Relaxed crystal structures

Ba5Cd2Sb4O2 (C2/m), relaxed in r2SCAN:
{"group": "C2/m", "cell": {"a": 17.367, "b": 4.947, "c": 12.314, "beta": 132.19}, "sites": [["Ba", "2a", 0, 0, 0], ["Ba", "4i", 0.0248, 0, 0.7036], ["Ba", "4i", 0.3022, 0, 0.6527], ["Cd", "4i", 0.262, 0, 0.1244], ["Sb", "4i", 0.3637, 0, 0.0081], ["Sb", "4i", 0.3932, 0, 0.434], ["O", "4i", 0.125, 0, 0.3035]]}

Ba2Ir2Cd (Immm), relaxed in r2SCAN:
{"group": "Immm", "cell": {"a": 4.608, "b": 5.827, "c": 9.825}, "sites": [["Cd", "2a", 0, 0, 0], ["Ir", "4h", 0, 0.2168, 0.5], ["Ba", "4j", 0.5, 0, 0.2998]]}

Ba4Ir4CdTl (Pmmm), relaxed in r2SCAN:
{"group": "Pmmm", "cell": {"a": 4.534, "b": 6.001, "c": 9.906}, "sites": [["Cd", "1a", 0, 0, 0], ["Tl", "1h", 0.5, 0.5, 0.5], ["Ir", "2n", 0, 0.2066, 0.5], ["Ir", "2o", 0.5, 0.288, 0], ["Ba", "2s", 0.5, 0, 0.295], ["Ba", "2r", 0, 0.5, 0.1969]]}

Ba2Ir3Cd (R-3m), relaxed in r2SCAN:
{"group": "R-3m", "cell": {"a": 5.682, "c": 13.893}, "sites": [["Cd", "3a", 0, 0, 0], ["Ir", "9d", 0.5, 0, 0.5], ["Ba", "6c", 0, 0, 0.3799]]}

Ba4Ir5Cd (Pmmm), relaxed in r2SCAN:
{"group": "Pmmm", "cell": {"a": 4.718, "b": 5.214, "c": 10.368}, "sites": [["Cd", "1a", 0, 0, 0], ["Ir", "1h", 0.5, 0.5, 0.5], ["Ir", "2n", 0, 0.2476, 0.5], ["Ir", "2o", 0.5, 0.2636, 0], ["Ba", "2s", 0.5, 0, 0.3161], ["Ba", "2r", 0, 0.5, 0.2032]]}

Ba4Ir5Cd (C2/m), relaxed in r2SCAN:
{"group": "C2/m", "cell": {"a": 11.267, "b": 5.354, "c": 9.253, "beta": 114.12}, "sites": [["Cd", "2a", 0, 0, 0], ["Ir", "2c", 0, 0, 0.5], ["Ir", "8j", -0.0075, 0.2626, 0.2563], ["Ba", "4i", 0.7005, 0, 0.1104], ["Ba", "4i", 0.6922, 0, 0.5856]]}

Ba2CdTl2Pb (P3m1), relaxed in r2SCAN:
{"group": "P3m1", "cell": {"a": 5.262, "c": 8.571}, "sites": [["Ba", "1a", 0, 0, 0.248], ["Ba", "1a", 0, 0, 0.7486], ["Cd", "1b", "1/3", "2/3", 0.0456], ["Pb", "1c", "2/3", "1/3", 0.9602], ["Tl", "1b", "1/3", "2/3", 0.4435], ["Tl", "1c", "2/3", "1/3", 0.5386]]}

KBa2Cd3Pb3 (P63/mcm), relaxed in r2SCAN:
{"group": "P6_3/mcm", "cell": {"a": 8.824, "c": 9.383}, "sites": [["K", "2b", 0, 0, 0], ["Ba", "4d", "1/3", "2/3", 0], ["Cd", "6g", 0.3253, 0, 0.25], ["Pb", "6g", 0.6613, 0, 0.25]]}

KBa2Cd2Pb4 (Cmcm), no spin, relaxed in r2SCAN:
{"group": "Cmcm", "cell": {"a": 15.061, "b": 8.684, "c": 10.278}, "sites": [["K", "4a", 0, 0, 0], ["Ba", "8e", 0.3394, 0, 0], ["Pb", "4c", 0, 0.3295, 0.25], ["Pb", "4c", 0, 0.6719, 0.25], ["Pb", "8g", 0.1753, 0.1672, 0.25], ["Cd", "8g", 0.164, 0.8403, 0.25]]}

BaIrCd2 (Cmcm), relaxed in r2SCAN:
{"group": "Cmcm", "cell": {"a": 4.501, "b": 11.292, "c": 8.165}, "sites": [["Ba", "4c", 0, 0.447, 0.25], ["Ir", "4c", 0, 0.7203, 0.25], ["Cd", "8f", 0, 0.1695, 0.0594]]}

BaIrIn2 (Cmcm), no spin, relaxed in r2SCAN:
{"group": "Cmcm", "cell": {"a": 4.48, "b": 11.663, "c": 8.067}, "sites": [["Ba", "4c", 0, 0.4487, 0.25], ["Ir", "4c", 0, 0.7176, 0.25], ["In", "8f", 0, 0.1678, 0.0558]]}

Ba2Ir2CdIn3 (Cm), relaxed in r2SCAN:
{"group": "Cm", "cell": {"a": 11.608, "b": 4.402, "c": 8.185, "beta": 89.65}, "sites": [["Ba", "2a", 0.448, 0, 0.25], ["Ba", "2a", 0.5532, 0, 0.752], ["Ir", "2a", 0.7205, 0, 0.2599], ["Ir", "2a", 0.2841, 0, 0.7476], ["Cd", "2a", 0.1664, 0, 0.0576], ["In", "2a", 0.1648, 0, 0.4447], ["In", "2a", 0.8299, 0, 0.9491], ["In", "2a", 0.8369, 0, 0.557]]}
